Relaxed structures: amorphous SiO2/HfO2 with an oxide layer of 75% B and 25% Sc

Each slab has the added oxide between SiO2 below and HfO2 above. Learned potentials melted, quenched and relaxed it. DFT then relaxed only its middle, for up to 12 steps.

A slab (B6Hf24O108Sc2Si24), relaxed in r2SCAN:
164
Lattice="10.5 0 0 0 10.5 0 0 0 29" pbc="T T F"
O 4.651 5.591 5.428
O 7.371 4.934 5.455
O 6.246 7.569 5.642
O 1.428 1.684 5.703
O 9.384 2.866 5.697
O 2.756 3.813 5.664
Si 6.162 5.963 5.945
O 9.777 0.232 5.967
O 4.251 1.66 6.129
Si 3.29 5.213 6.246
Si 10.389 1.69 6.271
O 6.855 2.518 6.307
Si 8.045 3.649 6.284
O 2.093 6.323 6.258
O 6.211 10.37 6.268
Si 2.782 2.344 6.351
O 8.3 8.687 6.415
O 0.492 8.458 6.606
Si 6.706 8.83 6.588
Si 5.757 1.38 6.743
Si 9.676 9.382 6.851
Si 1.117 7.121 7.297
O 6.214 5.723 7.55
O 8.59 4.231 7.724
O 3.717 4.89 7.776
O 10.267 6.33 7.783
O 10.495 1.789 7.903
O 2.528 2.356 7.97
O 6.161 8.542 8.085
O 5.701 1.542 8.355
O 9.468 9.701 8.421
Si 9.78 4.975 8.549
O 0.676 4.146 8.588
Si 5.046 5.304 8.582
O 2.06 7.514 8.568
Si 1.121 2.605 8.744
O 5.587 3.936 9.279
Si 6.335 2.551 9.453
O 8.153 7.591 9.469
Si 6.862 8.646 9.565
Si 9.143 8.898 9.744
O 4.733 6.225 9.87
O 9.341 5.023 10.092
Si 1.432 7.629 10.128
O 1.065 2.059 10.245
O 7.849 9.789 10.255
O 0.058 8.499 10.367
O 7.418 2.258 10.464
O 5.7 8.44 10.626
O 1.083 6.176 10.723
O 2.489 8.31 11.089
Si 5.359 6.967 11.174
Si 10.388 5.261 11.317
O 6.724 6.23 11.659
Si 1.113 2.418 11.832
O 0.688 4.002 11.933
O 2.67 2.024 12.197
O 9.415 6.019 12.391
O 4.38 7.239 12.418
Si 3.253 8.432 12.507
O 3.702 9.965 12.456
O 10.485 1.669 12.733
Si 7.879 6.406 12.765
Si 3.666 0.982 13.026
O 5.262 1.353 13.003
O 7.825 7.881 13.458
O 2.466 8.085 13.875
O 8.012 1.429 13.953
O 6.221 3.409 14.007
O 7.548 5.385 13.993
Si 6.408 1.812 14.078
Si 9.605 1.926 14.119
O 2.978 0.964 14.462
O 9.543 3.518 14.464
B 6.557 4.561 14.672
O 5.27 5.406 14.844
B 8.209 7.971 14.789
B 2.709 7.671 15.174
O 10.496 1.239 15.305
B 4.345 4.66 15.291
O 9.15 7.106 15.283
O 5.869 1.24 15.505
Hf 9.093 5.122 15.49
O 2.236 6.419 15.519
O 7.588 8.845 15.642
O 3.608 3.815 15.853
Sc 1.872 1.008 15.964
O 7.201 4.356 15.997
O 3.363 8.456 16.068
O 0.472 4.993 16.311
B 1.479 5.999 16.627
B 5.179 1.202 16.695
O 3.808 0.89 16.949
O 0.967 7.149 17.484
Hf 7.345 9.238 17.519
O 5.805 0.096 17.599
O 1.825 2.528 17.591
O 5.478 2.491 17.572
O 8.895 5.123 17.711
O 2.25 5.215 17.718
Sc 3.912 9.301 17.714
O 1.698 10.152 17.723
O 8.923 2.666 17.763
O 9.085 10.367 17.778
O 5.329 5.012 17.914
Hf 0.145 3.685 18.009
Hf 3.676 3.728 17.988
Hf 7.142 3.9 18.002
O 5.895 7.993 18.201
O 8.701 7.92 18.272
Hf 0.069 8.963 18.25
O 3.511 7.639 19.054
Hf 1.993 1.109 19.242
Hf 5.473 1.204 19.344
Hf 8.911 1.231 19.283
Hf 9.11 6.338 19.327
Hf 1.937 6.485 19.302
Hf 5.229 6.466 19.271
O 0.238 2.274 19.519
O 3.668 2.385 19.491
O 7.138 2.467 19.526
O 0.221 5.005 19.637
O 7.209 5.393 19.663
O 3.752 10.353 19.69
O 7.206 10.374 19.742
O 3.614 5.104 19.783
O 0.254 7.636 19.798
O 0.201 10.298 19.798
O 1.947 1.001 21.415
O 5.441 0.999 21.409
O 8.95 1.002 21.407
O 1.947 6.249 21.411
O 5.444 6.25 21.411
O 8.948 6.253 21.409
O 1.945 3.728 21.605
O 5.442 3.729 21.6
O 8.944 3.731 21.602
O 1.947 8.976 21.603
O 5.443 8.979 21.607
O 8.947 8.982 21.603
Hf 0.194 4.847 21.895
Hf 3.693 4.848 21.896
Hf 7.194 4.848 21.894
Hf 0.198 10.098 21.896
Hf 3.695 10.097 21.9
Hf 7.195 10.096 21.894
Hf 1.944 2.263 22.997
Hf 5.443 2.262 22.99
Hf 8.944 2.261 22.989
Hf 1.945 7.512 22.994
Hf 5.444 7.511 22.995
Hf 8.946 7.514 22.991
O 0.195 0.973 23.366
O 3.696 0.974 23.369
O 7.196 0.972 23.36
O 0.192 3.414 23.42
O 3.695 3.415 23.422
O 7.192 3.412 23.416
O 0.195 6.224 23.363
O 3.694 6.223 23.366
O 7.196 6.223 23.363
O 0.195 8.666 23.421
O 3.693 8.664 23.427
O 7.195 8.664 23.42

A slab (B6Hf24O108Sc2Si24), relaxed in r2SCAN:
164
Lattice="10.5 0 0 0 10.5 0 0 0 29" pbc="T T F"
O 0.847 8.879 5.295
O 0.932 1.259 5.511
O 0.265 6.257 5.622
O 2.784 7.264 5.638
Si 1.23 7.497 6.066
Si 0.783 10.255 6.146
O 1.045 3.868 6.216
O 5.348 8.243 6.248
O 8.918 4.305 6.284
O 4.71 5.647 6.375
Si 10.377 4.962 6.529
Si 4.135 7.156 6.494
Si 1.398 2.364 6.64
O 9.794 10.191 6.743
O 8.168 1.87 6.866
O 2.973 2.084 6.941
O 4.761 0.127 7.032
O 6.418 3.913 7.062
Si 7.937 3.423 7.239
O 7.31 9.97 7.247
O 2.071 10.156 7.165
Si 5.804 9.42 7.316
Si 8.584 0.428 7.49
Si 3.33 0.616 7.571
Si 5.347 4.935 7.691
O 1.03 7.616 7.695
O 0.608 2.029 8.021
O 10.328 5.417 8.091
O 3.703 7.353 8.053
O 4.253 4.157 8.6
O 5.888 6.121 8.713
O 8.192 3.64 8.813
O 5.713 8.797 8.819
Si 0.256 6.779 8.86
O 9.165 0.664 9.011
Si 4.938 7.411 9.11
O 3.46 0.611 9.178
Si 0.024 1.421 9.385
O 9.435 7.593 9.367
O 1.228 6.502 10.088
O 1.111 0.578 10.212
Si 4.075 3.644 10.154
O 10.139 2.639 10.307
O 2.723 2.759 10.334
Si 8.831 3.547 10.318
Si 2.622 1.132 10.444
O 5.349 2.679 10.365
O 4.511 7.444 10.643
Si 9.023 8.07 10.86
O 8.241 9.47 10.951
O 9.484 4.809 11.141
O 7.759 2.842 11.291
O 4.054 4.708 11.393
O 6.292 0.571 11.482
Si 6.318 2.184 11.537
Si 1.153 7.237 11.538
O 8.109 6.972 11.596
O 2.438 8.205 11.566
B 3.642 7.582 11.675
O 10.401 8.226 11.693
O 3.166 0.567 11.858
Si 7.172 9.878 12.091
Si 10.396 4.76 12.498
O 0.724 3.346 12.61
O 6.125 5.759 12.63
O 0.991 5.978 12.551
O 6.33 8.553 12.561
Si 4.551 5.428 12.779
O 3.843 6.912 12.837
Si 7.036 7.081 12.803
O 5.819 2.695 12.989
B 2.541 0.364 13.071
O 1.442 1.174 13.39
O 7.924 10.401 13.448
B 0.966 2.424 13.552
O 9.508 4.87 13.825
O 2.947 9.897 13.924
O 4.13 4.882 14.229
O 7.695 7.038 14.271
Si 5.426 2.083 14.431
O 5.912 0.533 14.555
O 3.822 2.026 14.589
B 7.146 10.406 14.581
O 0.756 2.768 14.918
Hf 8.744 5.79 15.376
O 6.07 2.922 15.633
B 0.649 3.929 15.736
Sc 3.557 6.1 15.692
O 4.746 7.816 15.729
O 7.486 9.743 15.7
Hf 3.191 9.209 15.764
O 2.1 7.6 15.981
Hf 2.611 2.27 16.073
O 1.916 4.354 16.126
O 9.962 6.891 16.347
O 2.039 0.398 16.369
O 10.065 4.237 16.449
O 7.285 4.997 16.603
Hf 6.288 8.799 16.898
O 4.512 9.778 17.334
O 4.073 2.518 17.448
Hf 5.807 3.669 17.417
O 4.453 5.344 17.382
O 7.366 7.18 17.387
O 10.031 9.502 17.572
B 7.247 5.891 17.682
Hf 0.637 7.693 17.669
O 1.403 2.366 17.917
Hf 0.921 0.377 18.194
O 2.067 9.078 18.226
Sc 0.78 4.313 18.316
O 7.21 2.617 18.417
O 1.771 6.173 18.396
O 7.018 9.498 18.613
O 7.066 5.285 18.885
Hf 3.589 5.711 19.218
Hf 8.852 9.366 19.238
Hf 3.786 9.565 19.24
Hf 3.298 2.342 19.349
O 10.03 7.742 19.538
O 2.311 0.586 19.599
O 2.321 4.089 19.585
O 9.773 4.052 19.607
O 4.402 7.605 19.625
O 9.967 0.517 19.688
O 4.862 3.99 19.675
O 4.768 0.756 19.784
Hf 7.869 3.674 19.811
O 3.527 2.386 21.376
O 8.774 2.384 21.372
O 3.522 5.878 21.378
O 8.771 5.878 21.379
O 3.525 9.377 21.379
O 8.773 9.375 21.377
O 0.799 2.381 21.572
O 6.05 2.379 21.568
O 0.797 5.88 21.581
O 6.048 5.878 21.575
O 0.799 9.377 21.575
O 6.049 9.378 21.572
Hf 4.937 0.629 21.861
Hf 10.187 0.629 21.859
Hf 4.933 4.128 21.86
Hf 10.184 4.129 21.865
Hf 4.934 7.627 21.862
Hf 10.184 7.629 21.868
Hf 2.271 2.38 22.96
Hf 7.521 2.38 22.956
Hf 2.27 5.878 22.964
Hf 7.519 5.877 22.963
Hf 2.27 9.377 22.963
Hf 7.519 9.377 22.96
O 3.564 0.631 23.331
O 8.813 0.631 23.326
O 3.562 4.128 23.334
O 8.813 4.128 23.336
O 3.562 7.628 23.333
O 8.811 7.629 23.338
O 1.124 0.63 23.386
O 6.374 0.631 23.386
O 1.122 4.127 23.392
O 6.372 4.128 23.385
O 1.121 7.631 23.395
O 6.371 7.629 23.388
